Relaxed structures from a DFT study of a free-standing (001) film of 12 cation layers cut from polar orthorhombic (Pca21) ZrO2; polar axis c, with 1 × (OH⁻ added on the positive face and H⁺ added on the negative face) per 27 Å² cell

They can include metastable forms, forms that only their symmetry keeps from distorting, and reference structures, such as a clean host or a free molecule. Many lattices were held, and may come from another functional. Learned potentials proposed many of the starting structures, and made any amorphous part.

A film (2 H, 49 O and 24 Zr atoms), relaxed in r2SCAN+rVV10:
75
Lattice="5.0622 0 0 0 5.2732 0 0 0 45.1" pbc="T T F"
H 1.434 2.095 6.985
O 2.148 1.424 7.08
O 0.328 3.338 7.712
O 4.43 0.543 8.172
Zr 3.741 2.374 8.353
Zr 1.177 5.129 8.372
O 2.67 3.897 9.347
O 2.208 1.271 9.618
O 4.562 2.075 10.319
O 0.42 4.639 10.316
Zr 3.671 0.186 10.771
Zr 1.346 2.804 10.839
O 2.748 4.019 12.008
O 2.317 1.382 12.099
O 4.66 0.651 12.704
O 0.421 3.283 12.755
Zr 3.718 2.454 13.333
Zr 1.349 5.105 13.331
O 2.328 1.235 14.616
O 2.745 3.876 14.588
O 4.683 1.955 15.222
O 0.389 4.599 15.228
Zr 3.711 0.164 15.867
Zr 1.36 2.802 15.859
O 2.329 1.4 17.149
O 2.735 4.034 17.141
O 0.376 3.317 17.745
O 4.688 0.681 17.752
Zr 3.711 2.469 18.403
Zr 1.355 5.105 18.401
O 2.33 1.231 19.688
O 2.734 3.869 19.685
O 4.692 1.949 20.284
O 0.372 4.584 20.283
Zr 3.71 0.164 20.941
Zr 1.357 2.799 20.942
O 2.332 1.402 22.228
O 2.735 4.038 22.226
O 4.694 0.687 22.822
O 0.373 3.323 22.822
Zr 3.711 2.471 23.481
Zr 1.356 5.107 23.481
O 2.332 1.232 24.768
O 2.735 3.869 24.766
O 4.694 1.949 25.362
O 0.372 4.584 25.362
Zr 3.71 0.164 26.021
Zr 1.359 2.8 26.021
O 2.332 1.403 27.311
O 2.733 4.04 27.306
O 4.693 0.687 27.904
O 0.372 3.325 27.901
Zr 3.715 2.471 28.564
Zr 1.355 5.107 28.562
O 2.733 3.871 29.838
O 2.329 1.235 29.852
O 4.696 1.952 30.446
O 0.371 4.585 30.45
Zr 3.699 0.161 31.098
Zr 1.37 2.801 31.103
O 2.331 1.408 32.408
O 2.724 4.046 32.37
O 4.679 0.685 32.982
O 0.372 3.325 32.99
Zr 1.33 5.119 33.625
Zr 3.762 2.448 33.688
O 2.699 3.897 34.839
O 2.293 1.237 34.939
O 4.696 1.948 35.609
O 0.29 4.564 35.579
Zr 1.464 2.853 36.14
Zr 3.548 0.085 36.194
O 2.592 4.085 37.347
O 2.427 1.501 37.506
H 2.849 2.119 38.115

A film (2 H, 49 O and 24 Zr atoms), relaxed in r2SCAN+rVV10:
75
Lattice="5.0622 0 0 0 5.2732 0 0 0 45.1" pbc="T T F"
H 1.434 2.096 7.024
O 2.147 1.426 7.119
O 0.327 3.34 7.75
O 4.429 0.544 8.216
Zr 3.74 2.376 8.393
Zr 1.177 5.129 8.412
O 2.669 3.897 9.387
O 2.207 1.272 9.658
O 4.561 2.077 10.359
O 0.42 4.64 10.357
Zr 3.671 0.187 10.811
Zr 1.346 2.805 10.879
O 2.748 4.021 12.049
O 2.317 1.383 12.14
O 4.661 0.654 12.744
O 0.42 3.286 12.795
Zr 3.718 2.457 13.373
Zr 1.349 5.107 13.372
O 2.745 3.877 14.63
O 2.328 1.236 14.658
O 4.684 1.957 15.263
O 0.388 4.601 15.269
Zr 3.711 0.166 15.91
Zr 1.359 2.804 15.901
O 2.329 1.402 17.192
O 2.735 4.036 17.184
O 4.688 0.683 17.795
O 0.375 3.32 17.787
Zr 3.71 2.472 18.445
Zr 1.355 5.107 18.444
O 2.33 1.233 19.731
O 2.733 3.871 19.728
O 4.691 1.951 20.327
O 0.371 4.586 20.325
Zr 3.71 0.166 20.984
Zr 1.356 2.801 20.985
O 2.331 1.404 22.271
O 2.733 4.041 22.269
O 4.693 0.689 22.866
O 0.372 3.326 22.865
Zr 3.709 2.474 23.525
Zr 1.355 5.11 23.525
O 2.331 1.235 24.811
O 2.733 3.872 24.81
O 4.693 1.953 25.406
O 0.371 4.588 25.406
Zr 3.709 0.167 26.065
Zr 1.357 2.804 26.065
O 2.733 4.044 27.349
O 2.331 1.407 27.353
O 4.692 0.691 27.946
O 0.372 3.329 27.946
Zr 3.713 2.476 28.607
Zr 1.353 5.113 28.605
O 2.329 1.24 29.891
O 2.733 3.878 29.883
O 4.694 1.956 30.49
O 0.37 4.594 30.494
Zr 3.697 0.168 31.142
Zr 1.367 2.807 31.144
O 2.33 1.414 32.44
O 2.726 4.05 32.418
O 4.675 0.695 33.038
O 0.37 3.332 33.025
Zr 3.75 2.466 33.719
Zr 1.325 5.12 33.676
O 2.706 3.904 34.891
O 2.302 1.266 34.957
O 0.297 4.564 35.605
O 4.685 1.962 35.692
Zr 3.555 0.12 36.195
Zr 1.474 2.876 36.231
O 2.546 4.163 37.387
O 2.346 1.459 37.561
H 1.949 0.746 38.076

A film (2 H, 49 O and 24 Zr atoms), relaxed in r2SCAN+rVV10:
75
Lattice="5.0622 0 0 0 5.2732 0 0 0 44.9" pbc="T T F"
O 2.084 1.411 6.978
H 0.904 2.614 7.047
O 0.261 3.312 7.357
O 4.435 0.499 8.011
Zr 3.557 2.264 8.098
Zr 1.218 5.197 8.14
O 2.625 3.858 9.084
O 2.2 1.242 9.456
O 4.55 2.062 10.113
O 0.427 4.622 10.118
Zr 3.707 0.174 10.584
Zr 1.308 2.802 10.657
O 2.748 4.015 11.803
O 2.314 1.379 11.913
O 4.664 0.649 12.505
O 0.416 3.285 12.563
Zr 3.707 2.453 13.132
Zr 1.359 5.107 13.132
O 2.329 1.236 14.423
O 2.744 3.877 14.388
O 4.682 1.957 15.023
O 0.39 4.602 15.032
Zr 3.713 0.165 15.672
Zr 1.356 2.804 15.662
O 2.734 4.035 16.942
O 2.327 1.402 16.952
O 0.374 3.319 17.547
O 4.686 0.683 17.555
Zr 3.707 2.472 18.204
Zr 1.354 5.107 18.202
O 2.328 1.233 19.49
O 2.731 3.871 19.485
O 4.689 1.952 20.085
O 0.37 4.586 20.083
Zr 3.708 0.166 20.742
Zr 1.353 2.802 20.742
O 2.329 1.404 22.029
O 2.731 4.041 22.026
O 4.691 0.689 22.623
O 0.369 3.325 22.622
Zr 3.707 2.474 23.282
Zr 1.353 5.11 23.281
O 2.328 1.235 24.568
O 2.731 3.872 24.566
O 4.69 1.951 25.162
O 0.368 4.587 25.162
Zr 3.706 0.166 25.822
Zr 1.354 2.803 25.821
O 2.327 1.405 27.11
O 2.73 4.042 27.105
O 4.689 0.689 27.703
O 0.368 3.327 27.7
Zr 3.71 2.474 28.363
Zr 1.351 5.11 28.361
O 2.728 3.874 29.637
O 2.325 1.237 29.651
O 4.691 1.955 30.245
O 0.366 4.588 30.248
Zr 3.695 0.165 30.897
Zr 1.366 2.804 30.903
O 2.327 1.412 32.207
O 2.719 4.051 32.171
O 4.675 0.689 32.781
O 0.367 3.329 32.789
Zr 1.325 5.122 33.427
Zr 3.758 2.452 33.486
O 2.696 3.9 34.639
O 2.291 1.241 34.738
O 4.694 1.951 35.408
O 0.288 4.568 35.378
Zr 1.462 2.856 35.941
Zr 3.546 0.088 35.992
O 2.591 4.088 37.147
O 2.423 1.502 37.305
H 2.843 2.114 37.922
